Relaxed structures from a DFT study of Cl on O's site in amorphous In-Ga-Zn oxide (In:Ga:Zn = 3:1:1)

They can include metastable forms and reference structures, such as a clean host or a free molecule. Learned potentials proposed many of the starting structures, and made any amorphous part.

A periodic cell (ClGa14In42O97Zn14, charge +1), relaxed in r2SCAN:
168
Lattice="13.011 0 0 0 13.011 0 0 0 13.011" pbc="T T T"
O 3.925 1.805 0.08
Zn 1.025 8.143 0.121
O 5.072 9.778 0.161
In 1.718 2.637 0.456
In 10.726 3.308 0.465
O 12.524 9.394 0.491
In 5.726 0.686 0.641
O 2.635 4.623 0.766
In 8.797 11.394 0.786
Zn 6.545 8.738 0.906
Ga 3.547 10.716 0.888
O 12.825 0.337 1.015
In 4.5 3.683 0.981
O 6.215 5.146 1.072
In 0.158 11.313 1.228
In 7.659 3.545 1.264
Zn 10.861 8.772 1.3
O 10.02 1.576 1.518
O 9.44 4.724 1.514
O 2.163 11.764 1.568
O 5.974 2.423 1.685
O 8.06 9.642 1.679
O 4.766 12.169 1.747
O 7.544 12.844 1.707
O 10.692 11.402 1.76
Cl 12.777 3.562 1.859
O 1.274 7.477 1.904
Zn 11.329 0.37 2.176
O 2.489 2.083 2.337
In 2.218 5.799 2.51
O 3.381 9.551 2.498
O 5.929 7.757 2.566
Ga 5.818 5.938 2.737
In 3.115 0.134 2.787
Zn 8.751 1.141 2.854
O 4.147 5.048 2.945
O 10.494 8.755 3.143
O 8.037 3.098 3.236
O 0.061 10.46 3.172
In 1.561 8.979 3.415
Ga 4.817 8.983 3.413
In 6.308 12.193 3.355
In 8.147 8.882 3.684
In 9.77 4.227 3.811
In 10.912 10.743 3.753
O 11.459 5.378 3.9
O 8.745 6.778 3.947
O 6.111 10.217 3.915
In 1.429 2.551 4.028
O 1.529 4.585 4.003
O 11.808 12.794 4.012
Zn 10.668 7.12 4.1
O 4.745 0.347 4.168
O 7.812 0.307 4.426
O 6.214 5.335 4.413
O 8.916 10.748 4.373
O 1.807 0.354 4.513
O 10.022 2.21 4.525
O 1.722 7.21 4.598
In 0.519 11.758 4.923
In 4.452 4.339 4.998
In 0.178 5.752 5.062
O 4.357 8.549 5.129
In 7.787 2.3 5.164
O 3.17 2.634 5.412
O 1.523 9.955 5.372
In 11.362 1.091 5.604
Ga 4.506 1.286 5.688
O 0.099 2.38 5.655
O 8.626 4.259 5.719
In 7.657 6.223 5.665
O 11.905 7.382 5.719
O 7.324 8.404 5.708
Ga 8.35 11.871 5.705
O 11.741 10.626 5.794
O 5.767 2.67 5.946
In 5.673 9.84 6.123
In 2.936 7.636 6.306
O 6.59 11.778 6.315
In 12.986 9.033 6.447
O 9.886 12.735 6.438
O 3.722 5.576 6.507
In 1.722 1.167 6.645
O 0.125 12.841 6.848
O 11.002 4.761 7.021
O 0.717 5.178 6.976
O 3.641 0.421 7.093
O 8.129 2.065 7.245
Ga 9.546 3.647 7.255
O 9.018 6.785 7.336
O 8.898 10.598 7.286
Ga 10.678 11.005 7.284
O 6.564 5.452 7.36
O 10.852 2.188 7.498
In 12.582 3.506 7.507
In 11.099 6.712 7.552
O 1.329 8.017 7.603
O 4.045 10.399 7.63
In 8.284 8.713 7.664
In 6.578 3.383 7.887
In 2.491 4.56 7.869
O 11.269 9.097 7.891
O 4.264 7.63 7.988
O 1.534 2.676 8.113
O 6.426 9.519 8.152
Zn 6.732 11.476 8.245
In 9.461 0.745 8.285
Ga 5.026 5.998 8.264
Ga 3.67 12.05 8.37
O 4.535 4.114 8.631
O 8.586 4.123 8.808
Zn 0.005 12.531 8.79
O 10.967 11.989 8.861
Ga 4.653 9.159 8.95
O 1.998 12.04 9.222
In 8.002 6.06 9.265
O 7.996 12.541 9.272
O 5.247 12.215 9.416
O 11.925 6.899 9.508
O 12.433 3.724 9.618
O 2.373 5.738 9.601
In 1.461 7.673 9.638
O 8.756 7.96 9.653
Ga 11.558 8.736 9.663
O 5.998 6.326 9.818
O 6.4 2.555 9.88
Zn 6.502 0.646 10.064
O 12.744 0.896 10.08
O 2.997 9.04 10.134
O 9.477 1.676 10.183
O 3.404 1.895 10.195
Zn 11.285 2.295 10.21
In 1.293 2.36 10.207
Ga 4.663 3.184 10.287
O 0.193 9.361 10.276
In 9.438 11.585 10.448
O 5.433 9.249 10.648
Zn 8.306 3.281 10.675
O 10.462 9.752 10.769
In 1.916 10.78 10.936
In 12.597 5.315 10.983
O 8.022 5.207 11.335
In 5.731 11.129 11.47
In 8.596 8.697 11.56
Zn 3.338 0.587 11.666
O 1.217 3.918 11.657
In 2.707 5.47 11.738
O 0.974 6.824 11.666
O 4.649 4.306 11.751
Ga 4.005 8.72 11.834
Zn 12.016 10.161 11.822
O 7.904 10.629 11.792
O 6.449 0.027 11.882
In 6.02 6.018 11.893
O 0.201 11.656 11.936
O 3.645 11.736 11.941
O 1.46 1.197 12.036
Ga 12.743 0.477 12.122
O 11.492 1.902 12.142
O 10.978 4.933 12.165
Zn 9.528 1.116 12.301
O 4.125 6.956 12.276
O 10.008 12.32 12.265
O 8.56 2.753 12.569
O 7.348 7.44 12.703
O 2.438 9.496 12.704
In 9.286 6.019 12.845
O 10.11 7.886 12.81

A periodic cell (ClGa14In42O97Zn14, charge +1), relaxed in HSE06:
168
Lattice="13.011 0 0 0 13.011 0 0 0 13.011" pbc="T T T"
O 3.923 1.82 0.104
Zn 1.036 8.136 0.127
O 5.063 9.787 0.162
In 1.748 2.66 0.464
In 10.728 3.294 0.456
O 12.534 9.399 0.482
In 5.714 0.683 0.656
O 2.679 4.623 0.755
In 8.775 11.379 0.797
In 4.548 3.702 0.918
Zn 6.537 8.729 0.916
Ga 3.545 10.715 0.896
O 12.803 0.287 1.003
O 6.221 5.151 1.077
In 0.182 11.296 1.223
In 7.686 3.569 1.276
Zn 10.875 8.763 1.294
O 9.455 4.728 1.501
O 10.036 1.601 1.563
O 6.008 2.441 1.628
O 2.169 11.772 1.559
O 8.036 9.649 1.702
O 7.516 12.822 1.715
Cl 12.782 3.582 1.804
O 10.651 11.4 1.78
O 4.752 12.188 1.763
O 1.32 7.473 1.912
Zn 11.321 0.344 2.175
O 2.422 2.046 2.349
In 2.227 5.778 2.495
O 3.37 9.578 2.523
O 5.862 7.756 2.553
Ga 5.795 5.944 2.733
In 3.092 0.128 2.803
Zn 8.699 1.115 2.814
O 4.138 5.053 2.972
O 10.543 8.754 3.138
O 8.069 3.073 3.237
O 0.079 10.465 3.163
In 1.562 8.975 3.427
Ga 4.802 8.994 3.43
In 6.281 12.195 3.372
In 8.137 8.917 3.707
In 9.823 4.14 3.827
In 10.929 10.731 3.753
O 11.431 5.366 3.925
O 6.105 10.223 3.923
O 1.457 4.591 3.95
O 8.712 6.869 3.96
O 11.811 12.78 4.031
In 1.444 2.565 4.054
Zn 10.64 7.113 4.096
O 4.729 0.353 4.171
O 7.8 0.295 4.426
O 6.231 5.337 4.395
O 8.945 10.734 4.399
O 1.812 0.343 4.542
O 10.029 2.186 4.59
O 1.699 7.223 4.621
In 0.514 11.754 4.931
In 4.494 4.349 5.012
In 0.168 5.763 5.057
O 4.333 8.577 5.144
In 7.814 2.282 5.169
O 3.189 2.664 5.395
O 1.493 9.955 5.373
In 11.378 1.062 5.632
Ga 4.497 1.302 5.684
O 0.108 2.365 5.664
O 8.648 4.263 5.704
In 7.665 6.225 5.651
O 11.894 7.368 5.733
O 7.292 8.407 5.731
Ga 8.356 11.862 5.711
O 11.743 10.62 5.805
O 5.785 2.66 5.943
In 5.668 9.839 6.137
In 2.933 7.628 6.309
O 6.602 11.759 6.317
In 12.98 9.017 6.443
O 3.719 5.575 6.499
O 9.879 12.73 6.458
In 1.714 1.162 6.655
O 0.728 5.143 6.94
O 0.123 12.845 6.855
O 3.633 0.436 7.09
O 11.003 4.758 7.072
O 8.143 2.076 7.246
Ga 9.55 3.64 7.253
O 6.553 5.437 7.32
O 9.005 6.797 7.337
O 8.904 10.581 7.297
Ga 10.677 10.992 7.294
O 10.863 2.182 7.511
In 12.587 3.504 7.511
In 11.077 6.714 7.553
O 1.327 8.011 7.599
O 4.05 10.41 7.632
In 8.258 8.714 7.665
In 6.59 3.389 7.877
In 2.488 4.567 7.862
O 11.283 9.094 7.893
O 4.259 7.625 7.992
O 1.545 2.681 8.113
Ga 5.039 5.999 8.242
O 6.416 9.524 8.162
Zn 6.732 11.479 8.25
In 9.462 0.744 8.293
Ga 3.673 12.059 8.364
O 4.535 4.125 8.617
O 8.572 4.135 8.794
Zn 0.005 12.528 8.8
Ga 4.643 9.163 8.945
O 10.958 11.982 8.871
O 2.006 12.028 9.217
In 8.019 6.064 9.261
O 8.01 12.541 9.283
O 5.247 12.225 9.406
O 11.895 6.889 9.505
O 12.459 3.723 9.621
O 2.357 5.741 9.587
In 1.471 7.68 9.63
O 8.736 7.964 9.651
Ga 11.56 8.726 9.659
O 6.023 6.309 9.79
O 6.397 2.554 9.856
Zn 6.502 0.641 10.072
O 12.778 0.905 10.085
O 2.986 9.045 10.132
O 9.486 1.7 10.169
O 3.403 1.92 10.216
Zn 11.311 2.284 10.207
In 1.305 2.378 10.212
Ga 4.671 3.196 10.262
O 0.194 9.344 10.269
In 9.429 11.559 10.453
O 5.406 9.271 10.645
Zn 8.31 3.294 10.673
O 10.467 9.742 10.77
In 1.93 10.784 10.931
In 12.608 5.314 10.976
O 8.038 5.228 11.331
In 5.718 11.13 11.477
In 8.59 8.685 11.556
Zn 3.331 0.602 11.684
O 1.24 3.936 11.651
O 4.671 4.321 11.726
In 2.713 5.478 11.716
O 0.978 6.82 11.654
Ga 3.999 8.73 11.833
Zn 12.042 10.158 11.802
O 7.89 10.605 11.786
O 6.406 0.025 11.892
In 6.029 6.039 11.863
O 0.219 11.658 11.913
O 3.638 11.742 11.931
Ga 12.765 0.478 12.128
O 1.459 1.231 12.055
O 11.485 1.877 12.142
O 11 4.922 12.16
O 4.128 6.956 12.231
Zn 9.532 1.125 12.261
O 9.938 12.314 12.269
O 8.584 2.772 12.577
O 7.326 7.452 12.684
O 2.443 9.498 12.702
In 9.315 6.002 12.829
O 10.08 7.879 12.821

A periodic cell (ClGa14In42O97Zn14, charge -1), relaxed in r2SCAN:
168
Lattice="13.011 0 0 0 13.011 0 0 0 13.011" pbc="T T T"
O 5.106 9.709 0.148
Zn 1.046 8.081 0.169
In 10.689 3.36 0.451
O 12.527 9.377 0.474
O 6.013 2.425 0.601
O 2.547 4.576 0.624
In 5.918 0.446 0.751
In 8.89 11.363 0.76
Zn 6.607 8.699 0.923
Ga 3.576 10.64 0.921
In 4.333 3.542 0.957
O 12.872 0.402 1.082
O 3.499 1.451 1.108
In 7.577 3.614 1.149
O 6.071 5.152 1.1
In 1.31 2.048 1.264
Zn 10.897 8.666 1.297
In 0.174 11.285 1.259
Cl 12.794 4.189 1.37
O 10.081 1.594 1.523
O 9.351 4.756 1.498
O 2.19 11.824 1.474
O 8.162 9.635 1.6
O 10.792 11.419 1.754
O 4.9 12.006 1.819
O 7.653 12.78 1.784
O 1.168 7.446 1.976
Zn 11.312 0.354 2.217
In 2.336 5.754 2.379
O 3.406 9.692 2.579
Ga 5.519 5.944 2.743
O 6.345 7.753 2.655
In 3.249 0.004 2.822
O 3.96 6.957 2.812
Zn 8.783 1.219 2.869
O 4.146 4.285 2.92
O 7.785 3.023 3.126
O 10.434 8.665 3.127
O 0.074 10.427 3.164
Ga 4.748 8.651 3.332
In 1.629 8.943 3.451
In 6.417 12.028 3.488
In 8.058 8.778 3.625
In 10.906 10.662 3.733
In 9.554 4.391 3.797
In 1.409 2.628 3.935
O 11.439 5.315 3.885
O 6.061 10.065 3.9
O 11.795 12.8 4.019
O 4.866 0.383 4.142
O 1.633 4.709 4.066
O 8.778 6.515 4.056
Zn 10.654 7.073 4.168
O 8.872 10.707 4.279
O 7.866 0.283 4.439
O 9.901 2.305 4.432
O 1.89 0.266 4.451
O 5.938 5.462 4.485
O 1.371 7.416 4.919
In 0.512 11.754 4.927
In 4.261 4.325 5.034
In 7.654 2.272 5.131
In 0.11 5.699 5.094
O 4.261 8.549 5.124
O 3.069 2.532 5.38
O 1.557 10.031 5.381
In 11.273 1.173 5.496
O 0.075 2.396 5.604
Ga 4.468 1.255 5.681
O 8.405 4.201 5.731
In 7.47 6.178 5.717
O 7.35 8.346 5.694
O 11.765 10.565 5.713
Ga 8.418 11.794 5.698
O 11.766 7.32 5.808
O 5.673 2.662 5.964
In 5.647 9.754 6.066
O 6.617 11.71 6.218
In 0.053 8.898 6.324
In 2.953 7.562 6.362
O 9.928 12.71 6.391
In 1.7 1.199 6.574
O 3.554 5.483 6.645
O 10.906 4.689 6.811
O 0.157 12.839 6.848
O 3.623 0.434 7.12
O 0.603 5.174 7.1
O 8.053 2.018 7.231
Ga 9.451 3.619 7.212
O 8.986 10.547 7.206
Ga 10.774 10.969 7.255
O 10.78 2.15 7.397
O 8.941 6.714 7.366
In 12.488 3.459 7.507
O 6.402 5.445 7.491
In 11.023 6.563 7.598
In 8.302 8.689 7.642
O 4.074 10.444 7.64
O 1.376 8.059 7.682
O 4.477 7.711 7.849
In 6.492 3.368 7.89
O 11.393 9.192 7.864
In 2.327 4.571 8.136
O 6.477 9.569 8.103
In 9.441 0.718 8.231
O 1.467 2.604 8.162
Zn 6.688 11.51 8.164
Ga 3.662 12.064 8.396
Ga 4.792 5.989 8.475
O 4.435 3.922 8.716
O 8.543 4.102 8.791
O 11.003 12.014 8.832
Zn 0.017 12.556 8.775
Ga 4.726 9.187 8.914
O 7.999 12.492 9.22
In 7.859 6.03 9.265
O 2.013 12.103 9.299
O 5.262 12.202 9.42
O 11.888 3.894 9.458
O 2.956 6.087 9.472
O 11.881 6.95 9.476
O 8.681 7.925 9.641
Ga 11.654 8.799 9.605
In 1.575 7.764 9.685
O 6.456 2.503 9.896
O 5.9 6.28 9.935
Zn 6.53 0.602 10.087
O 12.85 0.917 10.133
O 3.081 9.149 10.146
O 9.509 1.575 10.165
In 1.559 2.154 10.248
Zn 11.305 2.295 10.237
O 0.251 9.416 10.328
Ga 4.732 3.081 10.366
In 9.467 11.596 10.414
O 3.588 1.687 10.63
Zn 8.358 3.247 10.645
O 1.378 4.192 10.611
O 5.507 9.214 10.624
O 10.502 9.76 10.719
In 12.512 5.328 10.836
In 1.962 10.822 11.001
O 7.95 5.143 11.346
In 5.752 11.086 11.445
In 8.618 8.695 11.528
O 0.994 6.806 11.578
In 2.728 5.434 11.668
O 4.592 4.228 11.781
Ga 4.057 8.691 11.823
Zn 12.028 10.177 11.827
O 7.958 10.63 11.752
O 6.497 12.95 11.892
In 5.981 5.955 12
O 0.223 11.71 12.016
Ga 12.77 0.528 12.118
O 10.913 4.951 12.063
O 3.679 11.748 12.065
O 11.51 1.903 12.16
O 10.073 12.306 12.247
Zn 3.249 0.594 12.27
Zn 9.575 1.103 12.296
O 1.423 1.453 12.268
O 4.101 6.94 12.282
O 8.714 2.787 12.546
O 7.379 7.415 12.672
O 2.453 9.456 12.712
In 9.253 6.027 12.782
O 10.14 7.874 12.764

A periodic cell (ClGa14In42O97Zn14, charge -1), relaxed in HSE06:
168
Lattice="13.011 0 0 0 13.011 0 0 0 13.011" pbc="T T T"
O 5.101 9.715 0.141
Zn 1.049 8.083 0.161
In 10.684 3.344 0.451
O 12.523 9.382 0.471
O 6.006 2.425 0.689
O 2.592 4.638 0.655
In 5.915 0.45 0.756
In 8.878 11.367 0.77
Zn 6.613 8.702 0.92
Ga 3.576 10.636 0.924
In 4.323 3.543 0.977
O 12.87 0.367 1.074
O 3.49 1.451 1.101
O 6.081 5.157 1.104
In 7.577 3.621 1.167
In 1.299 1.992 1.281
Zn 10.887 8.672 1.292
In 0.186 11.272 1.251
Cl 12.805 4.126 1.352
O 10.091 1.601 1.547
O 9.351 4.751 1.485
O 2.193 11.808 1.49
O 8.157 9.649 1.607
O 10.771 11.412 1.763
O 4.893 12.024 1.822
O 7.638 12.777 1.785
O 1.19 7.466 1.975
Zn 11.314 0.335 2.211
In 2.349 5.78 2.396
O 3.407 9.678 2.58
Ga 5.539 5.955 2.743
O 6.345 7.776 2.665
In 3.242 0.01 2.82
O 3.98 6.952 2.839
Zn 8.77 1.23 2.867
O 4.164 4.281 2.938
O 7.809 3.042 3.142
O 10.432 8.673 3.128
O 0.073 10.441 3.158
Ga 4.748 8.654 3.348
In 1.621 8.959 3.448
In 6.4 12.049 3.489
In 8.052 8.807 3.627
In 10.914 10.66 3.736
In 9.551 4.396 3.808
In 1.416 2.635 3.943
O 11.425 5.315 3.898
O 6.061 10.092 3.907
O 1.572 4.706 4.003
O 11.792 12.805 4.034
O 4.848 0.378 4.149
O 8.783 6.504 4.064
Zn 10.647 7.079 4.169
O 8.891 10.705 4.295
O 7.853 0.288 4.44
O 1.9 0.255 4.46
O 9.896 2.312 4.458
O 5.984 5.458 4.469
O 1.388 7.419 4.901
In 0.508 11.764 4.933
In 4.342 4.298 5.019
In 7.685 2.271 5.144
In 0.111 5.718 5.064
O 4.277 8.565 5.144
O 3.072 2.548 5.39
O 1.531 10.031 5.37
In 11.266 1.177 5.499
O 0.08 2.377 5.611
Ga 4.458 1.257 5.681
O 8.412 4.204 5.748
In 7.485 6.185 5.717
O 7.355 8.351 5.682
O 11.766 10.572 5.716
Ga 8.424 11.795 5.699
O 11.781 7.327 5.809
O 5.689 2.649 5.958
In 5.661 9.774 6.058
O 6.635 11.709 6.231
In 2.96 7.556 6.342
In 0.058 8.903 6.33
O 9.92 12.718 6.404
In 1.698 1.206 6.581
O 3.579 5.483 6.563
O 10.906 4.698 6.858
O 0.186 12.833 6.859
O 0.625 5.136 7.028
O 3.613 0.439 7.117
O 8.061 2.028 7.242
Ga 9.454 3.622 7.226
O 8.995 10.537 7.212
Ga 10.776 10.97 7.259
O 10.784 2.153 7.398
O 8.939 6.737 7.367
In 12.491 3.468 7.502
O 6.405 5.455 7.488
In 11.011 6.583 7.583
In 8.288 8.695 7.635
O 4.083 10.449 7.634
O 1.38 8.034 7.665
In 6.51 3.381 7.886
O 4.428 7.685 7.884
O 11.421 9.203 7.863
In 2.372 4.553 8
O 6.463 9.554 8.084
In 9.446 0.72 8.24
O 1.485 2.631 8.173
Zn 6.691 11.5 8.176
Ga 3.661 12.064 8.39
Ga 4.795 5.976 8.495
O 4.457 3.93 8.684
O 8.532 4.12 8.79
O 10.994 12.014 8.838
Zn 0.036 12.552 8.784
Ga 4.71 9.187 8.901
O 8.014 12.49 9.229
In 7.854 6.038 9.265
O 2.02 12.06 9.295
O 2.904 6 9.439
O 5.261 12.207 9.409
O 11.952 3.876 9.464
O 11.851 6.937 9.464
O 8.638 7.933 9.635
Ga 11.667 8.786 9.598
In 1.594 7.737 9.663
O 6.44 2.504 9.882
O 5.903 6.255 9.943
Zn 6.529 0.6 10.087
O 12.875 0.926 10.133
O 3.068 9.128 10.141
O 9.509 1.607 10.152
Zn 11.318 2.292 10.237
In 1.531 2.219 10.275
Ga 4.722 3.097 10.347
O 0.258 9.395 10.317
In 9.459 11.561 10.413
O 3.554 1.729 10.615
O 5.479 9.244 10.609
Zn 8.345 3.261 10.652
O 10.507 9.742 10.71
O 1.313 4.179 10.812
In 12.51 5.329 10.85
In 1.968 10.806 10.995
O 7.958 5.159 11.346
In 5.736 11.091 11.45
In 8.606 8.681 11.524
O 0.999 6.824 11.555
In 2.721 5.436 11.689
O 7.944 10.608 11.739
O 4.595 4.224 11.779
Ga 4.054 8.697 11.815
Zn 12.047 10.161 11.808
O 6.457 12.951 11.897
In 5.979 5.949 12.004
O 0.228 11.701 12.003
Ga 12.781 0.52 12.108
O 10.919 4.943 12.074
O 3.667 11.749 12.053
Zn 3.24 0.602 12.242
O 11.497 1.874 12.16
O 4.105 6.942 12.239
O 10.013 12.298 12.241
Zn 9.57 1.111 12.258
O 1.416 1.442 12.28
O 8.701 2.788 12.56
O 7.363 7.416 12.662
O 2.461 9.46 12.707
In 9.258 6.012 12.78
O 10.106 7.865 12.773

A periodic cell (Ga14In42O98Zn14), relaxed in r2SCAN:
168
Lattice="13.011 0 0 0 13.011 0 0 0 13.011" pbc="T T T"
Zn 1.02 8.071 0.223
O 5.081 9.725 0.17
O 12.546 9.335 0.445
In 6.385 0.684 0.491
In 1.285 2.808 0.537
O 2.453 4.701 0.832
In 8.958 11.367 0.772
In 11.16 3.501 0.926
Zn 6.574 8.693 0.946
Ga 3.536 10.655 0.896
O 12.79 0.212 0.969
In 4.236 3.649 1.241
O 6.073 5.139 1.157
In 0.134 11.233 1.233
In 7.507 3.543 1.264
Zn 10.799 8.911 1.311
O 5.736 2.339 1.423
O 2.179 11.812 1.431
O 9.368 4.6 1.491
O 10.167 1.704 1.593
O 8.113 9.682 1.566
O 4.928 12.337 1.56
O 10.807 11.006 1.656
O 7.791 12.823 1.756
O 2.687 2.138 2.026
O 1.145 7.538 2.046
O 12.845 2.83 2.054
Zn 11.776 0.917 2.365
In 3.192 0.157 2.629
In 2.387 5.982 2.63
O 4.085 7.16 2.602
O 6.458 7.821 2.731
O 3.454 9.845 2.657
Ga 5.586 6.061 2.798
Zn 8.901 1.207 2.949
O 4.134 4.6 3.069
O 7.885 3.034 3.229
O 10.35 8.693 3.197
O 0.077 10.481 3.208
Ga 4.809 8.766 3.34
In 6.281 12.155 3.271
In 1.658 9.039 3.465
In 8.115 8.91 3.628
In 10.923 10.727 3.743
In 1.328 2.609 3.76
O 11.474 5.27 3.774
In 9.576 4.337 3.877
O 1.482 4.626 3.899
O 6.093 10.196 3.876
Zn 10.702 7.043 4.043
O 11.761 12.848 3.988
O 4.712 0.295 4.126
O 8.872 6.381 4.066
O 1.701 0.468 4.243
O 7.77 0.287 4.403
O 8.929 10.779 4.351
O 9.947 2.235 4.515
O 6.065 5.488 4.497
O 1.627 7.3 4.739
In 0.521 11.828 4.899
In 0.141 5.719 5.005
In 4.452 4.275 5.084
In 7.698 2.237 5.191
O 4.39 8.522 5.155
O 3.086 2.572 5.359
O 1.525 10.059 5.412
In 11.325 1.132 5.615
Ga 4.426 1.228 5.638
O 0.047 2.461 5.582
In 7.591 6.212 5.708
O 11.865 7.352 5.704
O 7.447 8.393 5.678
Ga 8.337 11.898 5.673
O 8.446 4.16 5.827
O 11.741 10.642 5.795
O 5.689 2.604 5.991
In 5.705 9.835 6.039
In 2.977 7.624 6.349
O 6.599 11.76 6.319
In 13.007 8.997 6.383
O 9.862 12.738 6.45
In 1.67 1.314 6.511
O 3.654 5.537 6.534
O 0.116 12.937 6.813
O 3.509 0.346 7
O 10.922 4.74 6.963
O 0.627 5.196 6.974
O 8.061 1.977 7.292
Ga 9.486 3.63 7.295
Ga 10.664 11.006 7.286
O 6.518 5.435 7.434
O 8.975 6.723 7.428
O 8.881 10.592 7.363
O 10.81 2.187 7.503
In 12.52 3.518 7.516
In 11.073 6.686 7.529
O 1.328 8.027 7.624
O 3.982 10.293 7.578
In 8.297 8.675 7.693
In 6.573 3.37 7.902
In 2.404 4.595 7.886
O 11.243 9.084 7.873
O 4.224 7.53 8.12
O 6.4 9.458 8.094
O 1.484 2.686 8.152
Zn 6.794 11.406 8.23
In 9.456 0.757 8.334
Ga 3.584 11.96 8.255
Ga 5.018 5.931 8.4
O 4.455 4.082 8.678
Zn 0.028 12.591 8.78
O 8.564 4.05 8.881
Ga 4.644 9.139 8.93
O 10.984 12.035 8.855
O 1.96 12.006 9.209
O 5.191 12.126 9.27
O 7.961 12.566 9.31
In 8.024 5.977 9.392
O 11.805 6.884 9.53
O 12.346 3.776 9.63
O 2.252 5.673 9.661
In 1.444 7.653 9.651
O 8.665 7.923 9.732
Ga 11.494 8.736 9.653
Zn 6.343 0.598 9.897
O 6.365 2.525 9.874
O 6.018 6.061 9.972
O 2.978 9.01 10.148
O 12.788 0.924 10.18
O 9.539 1.663 10.287
O 3.437 1.861 10.295
In 1.342 2.365 10.259
Ga 4.665 3.197 10.328
O 0.145 9.321 10.259
Zn 11.306 2.352 10.375
In 9.463 11.688 10.49
O 5.425 9.207 10.631
Zn 8.205 3.069 10.821
O 10.413 9.792 10.764
In 1.856 10.69 10.916
In 12.552 5.357 10.994
Zn 3.397 0.406 11.531
O 8.069 4.975 11.526
In 5.656 11.086 11.461
In 8.533 8.751 11.611
O 5.737 0.158 11.686
O 1.113 3.918 11.686
O 0.949 6.831 11.689
In 2.65 5.452 11.809
Ga 3.997 8.664 11.841
Zn 12.004 10.13 11.819
O 7.849 10.744 11.756
O 4.518 4.147 11.895
O 0.202 11.636 11.883
O 3.552 11.59 11.883
Ga 12.86 0.474 12.137
In 5.991 5.878 12.064
O 1.624 1.251 12.167
O 4.121 6.889 12.205
O 11.656 2.075 12.316
O 10.045 12.421 12.299
O 11.179 5.024 12.489
Zn 9.754 1.276 12.629
O 7.976 2.175 12.692
O 7.333 7.385 12.687
O 10.057 7.913 12.834
O 2.454 9.393 12.753
In 9.322 6.008 12.919
